Relaxed structures: F-43m AlAs(110) on F-43m InSb(110)

4 cells of AlAs(110) on 3 of InSb(110), with [1-10] along [1-1-2]; the film is strained by −0.2% and −0.2% in the plane and +0.2% along its normal. The learned potential PET-MAD placed the film on the substrate, for up to three pairs of terminations. DFT then relaxed up to 6 Å on each side of the interface, with the rest of the substrate held and the rest of the film rigid, and the same atoms of each slab alone.

The strained slab of F-43m AlAs(110) alone (36 Al and 36 As atoms), relaxed in r2SCAN+rVV10:
72
Lattice="4.6157 6.5275 0 -9.2313 6.5275 0 0 0 30.24" pbc="T T F"
As 0.604 2.032 6.869
As -4.012 5.295 6.869
As 2.911 5.296 6.869
As -1.704 8.559 6.869
Al -4.215 2.991 7.553
Al -8.831 6.255 7.554
Al -1.907 6.255 7.554
Al -6.523 9.519 7.554
Al -0.393 2.736 9.006
Al -5.008 6 9.005
Al 1.915 6 9.006
Al -2.7 9.264 9.005
As -2.709 1.927 9.114
As -7.325 5.19 9.114
As -0.402 5.19 9.114
As -5.017 8.454 9.114
As 0.723 1.947 11.082
Al -3.878 2.753 11.125
As -3.892 5.211 11.082
As 3.031 5.211 11.082
Al -8.494 6.017 11.125
Al -1.57 6.017 11.125
As -1.585 8.475 11.081
Al -6.186 9.281 11.125
As -2.717 1.932 13.111
Al -0.408 2.745 13.111
As -7.333 5.196 13.111
As -0.409 5.196 13.111
Al -5.023 6.009 13.111
Al 1.9 6.009 13.111
As -5.025 8.46 13.111
Al -2.716 9.273 13.111
As 0.745 1.932 15.119
Al -3.869 2.745 15.119
As -3.871 5.196 15.119
As 3.053 5.196 15.119
Al -8.485 6.009 15.119
Al -1.562 6.009 15.119
As -1.563 8.46 15.119
Al -6.177 9.273 15.119
As -2.717 1.932 17.126
Al -0.408 2.745 17.126
As -7.333 5.196 17.126
As -0.409 5.196 17.126
Al -5.023 6.009 17.126
Al 1.9 6.009 17.126
As -5.025 8.46 17.126
Al -2.716 9.273 17.126
Al -3.882 2.757 19.11
Al -8.497 6.021 19.11
Al -1.574 6.021 19.11
Al -6.19 9.285 19.11
As 0.722 1.95 19.152
As -3.893 5.214 19.152
As 3.03 5.214 19.152
As -1.586 8.477 19.152
As -2.709 1.929 21.113
As -7.325 5.192 21.113
As -0.401 5.192 21.113
As -5.017 8.456 21.113
Al -0.395 2.74 21.231
Al -5.01 6.004 21.231
Al 1.913 6.004 21.231
Al -2.702 9.267 21.231
Al -4.223 2.998 22.667
Al -8.839 6.262 22.667
Al -1.915 6.262 22.667
Al -6.531 9.525 22.667
As 0.605 2.032 23.358
As -4.011 5.295 23.358
As 2.913 5.295 23.358
As -1.703 8.559 23.358
